Relaxed structures from a DFT study of O on As's site at the coherent twin boundary on (111) in InAs (F-43m)

They can include metastable forms and reference structures, such as a clean host or a free molecule. Learned potentials proposed many of the starting structures, and made any amorphous part.

A guest at one site (As119In120O, charge +1), relaxed in r2SCAN:
240
Lattice="12.9594 -7.4821 0 0 14.9643 0 0 0 35.287" pbc="T T T"
In 10.81 -3.748 0.001
In 0.006 -0.002 -0.003
In 2.164 3.739 -0.003
In 0.012 7.477 0.001
In 4.325 7.479 -0.003
In 8.64 7.476 0.001
In 2.166 11.227 0.001
As 6.492 -3.742 2.646
As 0.01 -0.007 2.648
As 4.331 -0.007 2.647
As 8.652 -0.007 2.642
As 2.169 3.736 2.649
As 6.492 3.735 2.647
As 10.807 3.731 2.646
As 4.331 7.478 2.648
As 10.821 -3.755 2.653
As 0.023 7.471 2.653
As 8.639 7.468 2.653
As 2.172 11.231 2.653
In 10.814 -1.255 3.512
In 2.171 -1.239 3.543
In 6.494 -1.248 3.529
In 0.023 2.479 3.544
In 4.331 2.488 3.512
In 8.648 2.483 3.529
In 2.185 6.224 3.544
In 6.479 6.223 3.543
In 10.808 6.227 3.519
In 0.015 9.971 3.515
In 4.332 9.974 3.519
In 8.652 9.967 3.515
As 10.816 -1.256 6.159
As 2.178 -1.229 6.201
As 6.495 -1.248 6.182
As 0.041 2.472 6.202
As 4.342 2.482 6.168
As 8.649 2.482 6.182
As 2.2 6.211 6.202
As 6.473 6.211 6.201
As 10.814 6.225 6.167
As 0.022 9.97 6.164
As 4.336 9.969 6.167
As 8.656 9.961 6.164
In 10.819 -6.244 7.047
In 8.658 -2.507 7.037
In 10.821 1.239 7.037
In 0.015 4.981 7.038
In 2.178 8.718 7.047
In 6.494 8.716 7.045
In 0.019 12.466 7.045
In 4.334 -2.503 7.053
In 6.484 1.245 7.077
In 2.218 1.26 7.131
In 4.339 4.933 7.131
In 8.655 4.982 7.053
As 10.825 -6.25 9.706
As 4.332 -2.495 9.709
As 8.668 -2.519 9.694
As 6.503 1.234 9.75
As 10.835 1.235 9.694
As 0.003 4.987 9.697
As 8.646 4.979 9.709
As 2.186 8.715 9.707
As 6.495 8.721 9.704
As 0.015 12.461 9.704
As 2.254 1.277 9.827
As 4.341 4.892 9.827
In 6.516 -1.275 10.566
In 10.806 -1.251 10.582
In 0.025 2.496 10.551
In 8.681 2.477 10.565
In 2.171 6.212 10.551
In 6.485 6.235 10.584
In 10.809 6.218 10.576
In 0.025 9.967 10.58
In 4.339 9.976 10.576
In 8.66 9.958 10.58
In 2.163 13.712 10.584
In 4.432 2.428 10.889
O 4.71 2.269 13.07
As 12.906 -5.021 13.205
As 10.814 -1.255 13.228
As 6.486 -1.208 13.204
As 2.231 -1.128 13.223
As 8.609 2.469 13.203
As 6.412 6.114 13.222
As 10.787 6.243 13.222
As 2.161 6.299 13.206
As 8.586 9.944 13.226
As 0.001 10.04 13.226
As 4.307 9.984 13.222
In 4.414 0.27 13.95
In 6.294 3.525 13.951
In 10.734 -3.752 14.118
In 6.447 -3.71 14.108
In 8.658 -0.011 14.104
In 12.935 0.063 14.119
In 10.754 3.754 14.109
In 8.583 7.421 14.107
In 4.344 7.495 14.129
In 2.185 11.302 14.107
In 0.001 14.936 14.129
In 1.787 3.957 14.253
As 4.311 0.094 16.627
As 6.393 3.702 16.628
As 6.459 -3.713 16.746
As 8.616 0.014 16.748
As 10.764 3.745 16.746
As 8.599 7.485 16.744
As 2.137 11.257 16.744
As 10.769 -3.737 16.757
As 12.94 0.024 16.757
As 2.145 3.749 16.808
As 4.299 7.51 16.76
As 12.925 7.486 16.76
In 8.615 -2.472 17.644
In 4.299 -2.422 17.562
In 2.139 1.222 17.628
In 6.454 1.261 17.641
In 10.768 1.256 17.644
In 4.33 5.018 17.628
In 8.566 4.969 17.562
In 12.923 4.992 17.641
In 10.761 8.73 17.638
In 2.139 8.762 17.639
In 6.458 8.758 17.642
In 12.906 -2.464 17.657
As 4.299 -2.452 20.221
As 8.592 4.984 20.221
As 8.62 -2.483 20.282
As 12.94 -2.483 20.29
As 2.146 1.257 20.267
As 6.461 1.257 20.275
As 10.78 1.258 20.282
As 4.304 4.995 20.267
As 12.934 4.995 20.279
As 6.46 8.747 20.279
As 10.773 8.732 20.276
As 2.144 8.75 20.276
In 10.755 6.228 21.136
In 4.303 10.017 21.136
In 8.62 -4.976 21.168
In 12.938 -4.988 21.154
In 6.456 -1.237 21.158
In 10.775 -1.233 21.171
In 4.304 2.502 21.161
In 8.619 2.509 21.158
In 12.939 2.504 21.168
In 6.461 6.247 21.155
In 2.149 6.253 21.155
In 2.14 13.726 21.155
As 8.625 -4.981 23.807
As 12.946 -4.983 23.796
As 2.145 -1.24 23.796
As 6.462 -1.239 23.799
As 10.786 -1.24 23.809
As 4.305 2.502 23.801
As 8.623 2.504 23.799
As 12.945 2.502 23.807
As 2.148 6.243 23.796
As 6.465 6.243 23.796
As 10.775 6.236 23.783
As 4.306 9.996 23.783
In 6.464 -3.732 24.692
In 10.787 -3.737 24.693
In 4.304 0.007 24.692
In 8.623 0.009 24.69
In 12.948 0.007 24.693
In 2.145 3.748 24.69
In 6.464 3.75 24.692
In 10.783 3.748 24.692
In 4.307 7.499 24.679
In 8.625 7.487 24.691
In 12.938 7.483 24.678
In 2.148 11.231 24.691
As 6.471 -3.736 27.345
As 10.792 -3.737 27.345
As 4.311 0.004 27.345
As 8.631 0.005 27.343
As 12.952 0.004 27.345
As 2.151 3.746 27.343
As 6.471 3.746 27.344
As 10.791 3.745 27.345
As 4.312 7.49 27.334
As 8.632 7.485 27.343
As 12.948 7.484 27.334
As 2.153 11.228 27.343
In 8.632 -4.985 28.227
In 12.952 -4.987 28.226
In 2.15 -1.242 28.225
In 6.472 -1.242 28.229
In 10.792 -1.243 28.227
In 4.311 2.499 28.227
In 8.632 2.498 28.229
In 12.953 2.499 28.227
In 2.155 6.241 28.226
In 6.47 6.242 28.225
In 10.792 6.239 28.228
In 4.313 9.981 28.228
As 8.638 -4.988 30.873
As 12.957 -4.989 30.872
As 2.157 -1.246 30.871
As 6.479 -1.247 30.874
As 10.798 -1.246 30.872
As 4.317 2.495 30.872
As 8.639 2.494 30.874
As 12.958 2.495 30.873
As 2.159 6.237 30.872
As 6.476 6.237 30.871
As 10.798 6.236 30.873
As 4.318 9.977 30.873
In 10.797 -6.235 31.757
In 4.318 -2.493 31.752
In 8.64 -2.495 31.756
In 2.159 1.248 31.755
In 6.478 1.248 31.754
In 10.8 1.247 31.756
In 0 4.988 31.752
In 4.319 4.989 31.755
In 8.638 4.989 31.752
In 2.159 8.731 31.757
In 6.479 8.73 31.756
In -0.001 12.471 31.756
As 4.325 -2.496 34.401
As 8.649 -2.499 34.405
As 2.164 1.245 34.404
As 6.484 1.245 34.403
As 10.808 1.241 34.405
As 0.005 4.985 34.401
As 4.324 4.985 34.404
As 8.644 4.984 34.401
As 2.166 8.731 34.407
As 6.483 8.728 34.405
As 10.801 8.723 34.407
As 0.003 12.468 34.405
In 6.486 -3.741 35.283
In 4.325 -0.003 35.283
In 8.645 -0.003 35.28
In 6.485 3.739 35.283
In 10.803 3.736 35.283

A guest at one site (As119In120O, charge +1), relaxed in r2SCAN:
240
Lattice="12.9594 -7.4821 0 0 14.9643 0 0 0 35.287" pbc="T T T"
In 6.481 -3.735 0.002
In 10.805 -3.743 0.002
In 0.001 0.001 -0.003
In 8.64 0.001 -0.003
In 10.796 3.739 0.002
In 0.005 7.481 0.002
In 4.32 7.483 -0.003
In 8.636 7.481 0.002
In 2.16 11.23 0.002
As 4.319 -0.003 2.649
As 8.641 -0.001 2.648
As 2.157 3.743 2.649
As 6.482 3.743 2.649
As 4.319 7.484 2.648
As 12.958 7.481 2.648
As 6.48 -3.73 2.654
As 10.808 -3.747 2.654
As 10.79 3.736 2.654
As 0.009 7.478 2.654
As 8.63 7.478 2.654
As 2.159 11.234 2.654
In 8.64 -4.988 3.52
In 2.157 -1.235 3.542
In 6.482 -1.235 3.542
In 10.803 -1.248 3.522
In 0.009 2.487 3.542
In 4.32 2.495 3.508
In 8.631 2.487 3.542
In 2.171 6.232 3.542
In 6.469 6.232 3.542
In 10.796 6.234 3.522
In 0 9.977 3.52
In 4.32 9.98 3.522
As 2.16 -1.227 6.2
As 6.477 -1.227 6.2
As 10.799 -1.248 6.17
As 0.018 2.484 6.2
As 4.319 2.493 6.165
As 8.619 2.484 6.2
As 12.958 2.493 6.169
As 2.176 6.223 6.2
As 6.461 6.222 6.199
As 10.798 6.234 6.17
As 4.319 9.976 6.17
As 8.638 9.975 6.169
In 10.8 -6.235 7.05
In 8.638 -2.494 7.05
In 12.957 -2.494 7.054
In 10.797 1.247 7.05
In 2.193 1.266 7.112
In 6.445 1.266 7.113
In 4.319 4.948 7.113
In 8.639 4.988 7.053
In 2.159 8.727 7.05
In 6.479 8.727 7.05
In 0 12.47 7.05
In 4.319 12.469 7.054
As 4.317 -2.494 9.71
As 8.639 -2.498 9.709
As 10.799 1.243 9.709
As -0.001 4.985 9.71
As 8.635 4.985 9.709
As 12.954 4.985 9.709
As 2.157 8.73 9.709
As 6.476 8.73 9.709
As 10.794 8.726 9.709
As 2.202 1.271 9.808
As 6.432 1.271 9.808
As 4.317 4.934 9.808
In 12.949 -4.992 10.581
In 6.482 -1.255 10.581
In 10.799 -1.252 10.581
In 8.644 2.49 10.581
In 12.956 2.491 10.593
In 2.155 6.24 10.581
In 6.479 6.24 10.581
In 10.794 6.231 10.581
In 4.316 9.977 10.581
In 8.636 9.973 10.593
In 2.151 13.709 10.581
In 4.316 2.491 10.875
As 10.813 -1.26 13.225
As 2.192 -1.159 13.22
As 6.441 -1.159 13.22
As 0.093 2.475 13.22
O 4.317 2.491 13.227
As 8.539 2.475 13.22
As 12.956 2.491 13.238
As 2.218 6.156 13.22
As 6.415 6.155 13.22
As 10.779 6.222 13.225
As 4.316 9.992 13.225
As 8.636 9.972 13.238
In 4.317 0.255 14.015
In 2.381 3.608 14.015
In 6.251 3.607 14.015
In 10.847 -3.759 14.109
In 6.463 -3.694 14.11
In 8.651 -0.013 14.11
In 10.744 3.723 14.11
In 0.034 7.441 14.11
In 8.598 7.441 14.11
In 4.316 7.496 14.11
In 12.94 7.469 14.11
In 2.169 11.271 14.109
As 10.807 -3.758 16.745
As 6.483 -3.729 16.745
As 4.317 0.073 16.672
As 2.223 3.7 16.671
As 6.41 3.699 16.671
As 10.786 3.725 16.745
As 0.014 7.476 16.745
As 4.317 7.482 16.75
As 8.62 7.476 16.745
As 12.954 7.477 16.75
As 2.15 11.235 16.745
As 8.64 -0.005 16.75
In 4.316 -2.456 17.569
In 8.65 -2.496 17.635
In 2.153 1.241 17.642
In 6.48 1.241 17.642
In 10.802 1.231 17.635
In 0.032 4.963 17.568
In 4.316 4.989 17.642
In 8.6 4.964 17.568
In 12.943 4.987 17.635
In 2.165 8.736 17.635
In 6.468 8.737 17.635
In 10.791 8.713 17.635
As 4.317 -2.469 20.226
As 0.022 4.971 20.225
As 8.613 4.971 20.225
As 8.644 -2.499 20.274
As 2.158 1.244 20.276
As 6.477 1.244 20.276
As 10.803 1.239 20.274
As 4.317 4.985 20.276
As 12.95 4.983 20.273
As 2.159 8.733 20.274
As 6.476 8.734 20.274
As 10.791 8.721 20.273
In 10.818 -1.263 21.137
In 10.775 6.219 21.137
In 4.317 9.998 21.137
In 12.953 -4.992 21.152
In 6.479 -1.253 21.152
In 4.317 2.491 21.162
In 8.64 2.491 21.152
In 12.957 2.491 21.162
In 2.155 6.235 21.152
In 6.479 6.235 21.152
In 8.637 9.973 21.162
In 2.155 13.711 21.153
As 12.957 -4.989 23.794
As 6.477 -1.25 23.794
As 10.807 -1.255 23.784
As 4.318 2.492 23.801
As 8.638 2.493 23.794
As 12.958 2.492 23.802
As 2.157 6.233 23.794
As 6.479 6.233 23.794
As 10.788 6.228 23.784
As 4.318 9.985 23.784
As 8.638 9.974 23.802
As 2.159 13.714 23.794
In 10.798 -3.743 24.69
In 4.318 -0.003 24.689
In 8.644 -0.006 24.675
In 12.958 -0.003 24.69
In 2.157 3.739 24.689
In 6.479 3.739 24.689
In 10.797 3.739 24.69
In 4.318 7.487 24.675
In 8.637 7.479 24.689
In 12.951 7.476 24.676
In 2.158 11.222 24.69
In 6.477 11.222 24.69
As 6.479 -3.741 27.343
As 10.799 -3.741 27.343
As 4.319 -0.001 27.343
As 8.641 -0.002 27.332
As 2.159 3.741 27.343
As 6.48 3.741 27.343
As 10.799 3.741 27.343
As -0.001 7.481 27.343
As 4.319 7.484 27.332
As 8.639 7.481 27.343
As 12.957 7.481 27.333
As 2.16 11.223 27.343
In 8.64 -4.988 28.226
In 2.157 -1.246 28.224
In 6.483 -1.246 28.224
In 10.799 -1.247 28.226
In -0.001 2.491 28.224
In 4.32 2.494 28.225
In 8.64 2.491 28.224
In 2.162 6.237 28.224
In 6.478 6.237 28.224
In 10.8 6.235 28.226
In 0 9.976 28.226
In 4.32 9.975 28.226
As 8.64 -4.988 30.873
As 2.158 -1.246 30.871
As 6.482 -1.246 30.871
As 10.799 -1.246 30.872
As -0.001 2.493 30.871
As 4.32 2.495 30.871
As 8.641 2.493 30.871
As 2.161 6.237 30.871
As 6.479 6.237 30.871
As 10.8 6.236 30.872
As 0 9.977 30.872
As 4.32 9.976 30.872
In 10.799 -6.235 31.757
In 4.32 -2.492 31.751
In 8.641 -2.494 31.757
In 2.161 1.248 31.754
In 6.48 1.248 31.754
In 10.801 1.248 31.757
In 0.001 4.989 31.751
In 4.32 4.989 31.754
In 8.64 4.989 31.751
In 2.16 8.731 31.757
In 6.481 8.731 31.757
In 0 12.47 31.757
As 4.32 -2.493 34.401
As 8.643 -2.494 34.407
As 2.16 1.248 34.404
As 6.48 1.248 34.404
As 10.803 1.246 34.407
As 0 4.989 34.401
As 4.32 4.989 34.404
As 8.64 4.989 34.401
As 12.956 4.988 34.407
As 2.161 8.734 34.407
As 6.479 8.734 34.407
As 10.797 8.728 34.407
In 4.32 0 35.283
In 2.159 3.743 35.283
In 6.482 3.743 35.283

A guest at one site (As119In120O, charge +1), relaxed in r2SCAN:
240
Lattice="12.9594 -7.4821 0 0 14.9643 0 0 0 35.287" pbc="T T T"
In 6.489 -3.746 -0.002
In 10.816 -3.715 0.011
In 4.336 -0.026 0.011
In 8.641 0 0.013
In 6.472 3.737 -0.003
In 10.77 3.742 0.011
In 2.145 3.767 0.011
In 0.001 7.492 -0.002
In 4.321 7.483 0.013
In 8.626 7.456 0.011
In 2.191 11.224 0.011
As 10.865 -3.859 2.648
As 6.462 -3.728 2.639
As 4.187 0.007 2.647
As 2.1 3.622 2.647
As 6.503 3.754 2.639
As 10.874 3.858 2.647
As 0.002 7.46 2.639
As 8.778 7.488 2.647
As 2.091 11.339 2.647
As 8.642 0.002 2.657
As 4.323 7.483 2.657
O 0.003 0.002 3.085
In 8.63 -4.979 3.512
In 10.816 -1.315 3.518
In 6.416 -1.223 3.518
In 1.882 -1.083 3.524
In 0.003 2.171 3.523
In 4.336 2.503 3.512
In 8.696 2.543 3.518
In 2.149 6.167 3.518
In 6.551 6.259 3.518
In 11.084 6.399 3.524
In 0.003 9.963 3.511
In 4.269 10.024 3.518
As 8.647 -4.989 6.154
As 10.798 -1.259 6.154
As 2.119 -1.22 6.154
As 6.474 -1.235 6.154
As 0.003 2.444 6.154
As 4.319 2.493 6.155
As 8.657 2.498 6.154
As 2.168 6.223 6.154
As 6.493 6.247 6.154
As 10.847 6.262 6.154
As 0.003 9.982 6.154
As 4.309 9.98 6.154
In 4.304 -2.481 7.012
In 8.632 -2.498 7.043
In 10.814 1.241 7.043
In 6.484 1.261 7.043
In 0.004 4.967 7.012
In 4.335 4.984 7.043
In 8.663 5.001 7.012
In 2.153 8.724 7.043
In 6.483 8.744 7.043
In 10.798 -6.231 7.089
In 2.169 1.251 7.089
In 0.004 12.465 7.089
As 10.797 -6.23 9.727
As 4.311 -2.485 9.67
As 8.635 -2.491 9.692
As 10.805 1.241 9.692
As 2.168 1.252 9.727
As 6.488 1.255 9.692
As 0.003 4.976 9.67
As 4.331 4.992 9.692
As 8.655 4.997 9.67
As 2.161 8.724 9.692
As 6.478 8.737 9.692
As 0.003 12.466 9.728
In 8.63 -4.98 10.587
In 10.805 -1.255 10.568
In 2.166 -1.247 10.594
In 6.473 -1.242 10.568
In 0.003 2.499 10.594
In 4.335 2.503 10.587
In 8.65 2.503 10.568
In 2.16 6.227 10.568
In 6.492 6.24 10.568
In 10.799 6.235 10.594
In 0.003 9.964 10.587
In 4.315 9.985 10.568
As 8.638 -4.984 13.227
As 2.164 -1.246 13.232
As 6.479 -1.245 13.212
As 10.804 -1.248 13.212
As 0.003 2.498 13.232
As 4.326 2.498 13.227
As 8.644 2.499 13.212
As 2.161 6.234 13.212
As 6.486 6.237 13.212
As 10.8 6.236 13.232
As 0.003 9.973 13.227
As 4.32 9.981 13.212
In 6.477 -3.736 14.102
In 10.799 -3.738 14.106
In 0.002 0.002 14.108
In 4.325 0.003 14.106
In 8.642 0.002 14.09
In 2.165 3.744 14.107
In 6.487 3.746 14.102
In 10.802 3.739 14.106
In 0.002 7.478 14.103
In 4.322 7.484 14.09
In 8.639 7.485 14.107
In 2.162 11.222 14.107
As 6.478 -3.739 16.746
As 10.799 -3.74 16.75
As 4.321 0.001 16.75
As 8.64 0 16.737
As 2.161 3.742 16.75
As 6.482 3.743 16.746
As 10.8 3.74 16.75
As 0 7.48 16.747
As 4.32 7.482 16.737
As 0 0 16.751
As 8.639 7.483 16.75
As 2.16 11.222 16.75
In 10.798 -6.235 17.63
In 4.319 -2.494 17.629
In 8.638 -2.492 17.625
In 2.161 1.247 17.63
In 6.482 1.248 17.625
In 10.798 1.244 17.626
In 0 4.987 17.629
In 4.321 4.99 17.626
In 8.64 4.988 17.629
In 2.161 8.726 17.626
In 6.477 8.73 17.625
In 0 12.469 17.629
As 8.637 -2.495 20.272
As 12.957 -2.496 20.275
As 2.158 1.246 20.276
As 6.479 1.246 20.272
As 10.797 1.244 20.272
As 4.319 4.987 20.272
As 8.638 4.987 20.275
As 12.957 4.986 20.276
As 2.158 8.726 20.272
As 6.476 8.728 20.272
As 10.797 8.728 20.276
As 4.318 12.469 20.275
In 12.957 -4.99 21.153
In 6.477 -1.248 21.152
In 10.797 -1.25 21.152
In 4.319 2.493 21.151
In 8.638 2.492 21.152
In 12.957 2.491 21.15
In 2.158 6.233 21.152
In 6.477 6.234 21.152
In 10.797 6.233 21.154
In 4.317 9.974 21.152
In 8.636 9.975 21.151
In 2.158 13.715 21.154
As 12.956 -4.989 23.801
As 6.477 -1.249 23.799
As 10.796 -1.249 23.8
As 4.318 2.492 23.799
As 8.636 2.492 23.8
As 12.956 2.491 23.798
As 2.157 6.233 23.8
As 6.476 6.233 23.799
As 10.796 6.232 23.801
As 4.317 9.974 23.8
As 8.636 9.975 23.799
As 2.158 13.715 23.801
In 10.795 -3.743 24.682
In 4.317 -0.002 24.682
In 8.636 -0.002 24.681
In 12.956 -0.003 24.682
In 2.157 3.739 24.681
In 6.476 3.739 24.682
In 10.796 3.737 24.682
In 4.316 7.48 24.681
In 8.635 7.481 24.681
In 12.956 7.48 24.679
In 2.156 11.219 24.681
In 6.476 11.221 24.682
As 10.795 -3.739 27.342
As 4.321 -0.001 27.342
As 8.637 -0.001 27.339
As 12.957 -0.002 27.342
As 2.159 3.743 27.342
As 6.478 3.741 27.342
As 10.796 3.737 27.342
As 4.317 7.481 27.34
As 8.634 7.482 27.342
As 12.957 7.481 27.338
As 2.159 11.219 27.342
As 6.476 11.223 27.342
In 12.957 -4.987 28.206
In 6.481 -1.248 28.219
In 10.796 -1.245 28.219
In 4.319 2.494 28.215
In 8.636 2.491 28.219
In 12.957 2.492 28.215
In 2.159 6.237 28.219
In 6.475 6.235 28.219
In 10.796 6.234 28.206
In 4.319 9.973 28.219
In 8.637 9.976 28.215
In 2.159 13.716 28.206
As 8.628 -4.983 30.87
As 12.958 -4.982 30.859
As 2.164 -1.251 30.859
As 6.485 -1.25 30.87
As 10.797 -1.241 30.87
As 4.328 2.499 30.87
As 8.633 2.49 30.87
As 12.958 2.482 30.869
As 2.159 6.242 30.87
As 6.472 6.232 30.87
As 10.792 6.232 30.859
As 4.324 9.972 30.87
In 10.793 -6.232 31.707
In 4.326 -2.498 31.738
In 2.164 1.25 31.707
In -0.001 4.996 31.738
In 8.631 4.984 31.738
In -0.001 12.464 31.707
In 8.646 -2.49 31.758
In 6.478 1.239 31.758
In 10.792 1.252 31.758
In 4.311 4.992 31.758
In 2.166 8.734 31.758
In 6.479 8.721 31.758
As 10.756 -6.209 34.387
As 4.332 -2.501 34.386
As 8.647 -2.494 34.409
As 6.477 1.241 34.409
As 2.205 1.273 34.387
As 10.796 1.253 34.409
As 0 5.002 34.387
As 4.313 4.988 34.409
As 8.628 4.982 34.386
As 2.164 8.735 34.409
As 6.484 8.723 34.409
As 0 12.419 34.387
In 0.001 0 34.88

A guest at one site (As119In120O, charge +1), relaxed in r2SCAN:
240
Lattice="12.9594 -7.4821 0 0 14.9643 0 0 0 35.287" pbc="T T T"
In 0.11 0.064 0.302
O 0.389 0.226 2.485
As 10.871 -3.86 2.633
As 8.639 -0.063 2.636
As 4.288 0.023 2.613
As 12.945 -0.007 2.629
As 2.165 3.701 2.613
As 6.494 3.749 2.635
As 10.799 3.679 2.614
As 4.265 7.514 2.636
As 8.585 7.512 2.614
As 6.466 11.214 2.629
As 2.093 11.345 2.633
In 1.973 -1.03 3.364
In 0.094 2.225 3.365
In 8.641 -4.962 3.535
In 6.435 -1.262 3.517
In 10.823 -1.326 3.518
In 8.615 2.432 3.528
In 4.339 2.504 3.511
In 2.125 6.203 3.516
In 6.413 6.245 3.528
In 0.024 9.964 3.534
In 4.264 10.037 3.518
In 10.425 6.019 3.665
As 12.955 -5.08 6.04
As 2.08 13.759 6.04
As 10.779 -1.278 6.153
As 6.449 -1.249 6.153
As 4.299 2.482 6.153
As 8.625 2.473 6.165
As 12.941 2.471 6.165
As 2.143 6.209 6.152
As 6.455 6.233 6.165
As 10.791 6.23 6.216
As 4.283 9.974 6.153
As 8.61 9.972 6.165
In 10.784 -6.208 7.043
In 12.943 -2.562 6.977
In 0.017 12.443 7.044
In 4.254 12.49 6.976
In 8.607 -2.499 7.053
In 2.141 1.235 7.059
In 6.453 1.241 7.053
In 10.785 1.219 7.053
In 4.301 4.968 7.053
In 8.593 4.961 7.072
In 2.139 8.703 7.053
In 6.448 8.73 7.053
As 12.944 -2.53 9.644
As 4.281 12.474 9.644
As 8.616 -2.5 9.698
As 2.147 1.239 9.702
As 6.465 1.239 9.7
As 10.789 1.231 9.699
As 4.306 4.978 9.7
As 8.623 4.978 9.713
As 12.951 4.981 9.69
As 2.144 8.711 9.698
As 6.46 8.727 9.699
As 10.789 8.724 9.69
In 12.947 -4.998 10.588
In 6.445 -1.26 10.567
In 10.795 -1.272 10.565
In 4.308 2.487 10.588
In 8.628 2.475 10.588
In 12.947 2.484 10.579
In 2.132 6.21 10.567
In 6.458 6.234 10.588
In 10.79 6.23 10.577
In 4.296 9.984 10.565
In 8.625 9.97 10.58
In 2.146 13.711 10.589
As 12.951 -4.993 13.227
As 6.464 -1.256 13.211
As 10.795 -1.257 13.21
As 4.31 2.488 13.227
As 8.631 2.488 13.227
As 12.951 2.49 13.221
As 2.144 6.226 13.211
As 6.47 6.231 13.227
As 10.792 6.23 13.219
As 4.309 9.977 13.21
As 8.632 9.971 13.221
As 2.152 13.712 13.227
In 10.79 -3.745 14.109
In 4.313 -0.006 14.111
In 8.63 -0.013 14.095
In 12.949 -0.006 14.105
In 2.151 3.738 14.111
In 6.47 3.735 14.111
In 10.792 3.736 14.108
In 4.304 7.48 14.095
In 8.632 7.478 14.108
In 12.95 7.477 14.109
In 2.152 11.217 14.109
In 6.469 11.217 14.105
As 8.634 -0.007 16.743
As 12.954 -0.003 16.749
As 4.312 7.48 16.743
As 6.474 11.219 16.749
As 10.794 -3.744 16.753
As 4.315 -0.004 16.754
As 2.154 3.738 16.754
As 6.474 3.738 16.755
As 10.794 3.738 16.752
As 8.634 7.479 16.752
As 12.954 7.479 16.752
As 2.155 11.219 16.753
In 8.634 -2.497 17.636
In 12.953 -2.496 17.636
In 2.155 1.243 17.636
In 6.477 1.242 17.636
In 10.792 1.242 17.632
In 4.314 4.988 17.636
In 8.635 4.985 17.636
In 12.954 4.985 17.636
In 2.154 8.725 17.637
In 6.472 8.725 17.632
In 10.794 8.726 17.636
In 4.315 12.466 17.636
As 8.637 -2.495 20.283
As 12.957 -2.495 20.282
As 2.157 1.245 20.282
As 6.479 1.244 20.283
As 10.796 1.244 20.28
As 4.317 4.988 20.283
As 8.637 4.986 20.282
As 12.957 4.987 20.282
As 2.158 8.727 20.284
As 6.476 8.727 20.28
As 10.797 8.727 20.282
As 4.317 12.468 20.282
In 12.957 -4.989 21.164
In 6.476 -1.25 21.167
In 10.798 -1.249 21.167
In 4.318 2.492 21.162
In 8.638 2.493 21.165
In 12.956 2.492 21.161
In 2.156 6.233 21.167
In 6.478 6.234 21.165
In 10.797 6.233 21.163
In 4.318 9.975 21.167
In 8.636 9.974 21.161
In 2.158 13.715 21.164
As 8.643 -4.988 23.809
As 2.161 -1.247 23.812
As 6.479 -1.25 23.815
As 10.804 -1.246 23.815
As 0.001 2.495 23.811
As 4.319 2.494 23.81
As 8.642 2.497 23.813
As 2.157 6.236 23.815
As 6.483 6.236 23.813
As 10.801 6.236 23.811
As 0.001 9.979 23.809
As 4.323 9.98 23.815
In 6.487 -3.744 24.705
In 10.8 -3.741 24.698
In 0.001 0.001 24.695
In 4.319 0.001 24.699
In 8.64 0 24.692
In 2.16 3.741 24.699
In 6.478 3.74 24.696
In 10.803 3.744 24.699
In 0.001 7.491 24.705
In 4.32 7.483 24.692
In 8.644 7.484 24.699
In 2.16 11.224 24.698
As 8.645 0.003 27.349
As 4.324 7.486 27.349
As 6.502 -3.747 27.367
As 10.807 -3.736 27.359
As 0.007 0.005 27.355
As 4.323 0.001 27.359
As 2.162 3.745 27.359
As 6.477 3.74 27.355
As 10.807 3.75 27.36
As 0.006 7.506 27.367
As 8.651 7.485 27.359
As 2.168 11.228 27.359
In 2.163 -1.244 28.238
In 6.488 -1.247 28.227
In 10.808 -1.238 28.228
In 0.004 2.496 28.238
In 4.318 2.494 28.241
In 8.645 2.498 28.22
In 2.163 6.243 28.227
In 6.485 6.238 28.22
In 10.812 6.243 28.24
In 4.332 9.98 28.228
In 8.665 -4.993 28.262
In 0.008 10.001 28.262
As 8.688 -5.002 30.923
As 2.171 -1.241 30.892
As 6.494 -1.247 30.876
As 10.812 -1.235 30.876
As 0.01 2.502 30.892
As 4.316 2.493 30.896
As 8.651 2.499 30.868
As 2.167 6.248 30.876
As 6.489 6.243 30.868
As 10.813 6.244 30.898
As 0.012 10.026 30.923
As 4.337 9.982 30.876
In 6.493 1.251 31.741
In 10.813 1.26 31.75
In 4.33 4.998 31.741
In 8.644 4.992 31.738
In 10.855 -6.252 31.833
In 4.336 -2.491 31.756
In 8.657 -2.491 31.75
In 2.153 1.243 31.78
In 0.01 5.001 31.756
In 2.171 8.744 31.75
In 6.498 8.735 31.75
In 0.013 12.528 31.833
As 4.325 -2.487 34.403
As 8.654 -2.486 34.4
As 2.179 1.258 34.445
As 6.511 1.256 34.389
As 10.82 1.262 34.401
As 0.008 4.989 34.403
As 4.343 5.011 34.389
As 8.64 4.989 34.388
As 2.174 8.737 34.399
As 6.503 8.739 34.401
As 10.892 -6.266 34.521
As 0.02 12.566 34.522
In 10.809 3.764 35.246
In 8.664 7.479 35.246
In 6.489 -3.728 35.269
In 10.801 -3.738 35.281
In 4.358 0.015 35.261
In 8.662 0.008 35.277
In 6.484 3.744 35.274
In 2.192 3.766 35.261
In 0.016 7.484 35.269
In 4.338 7.498 35.277
In 2.164 11.223 35.281
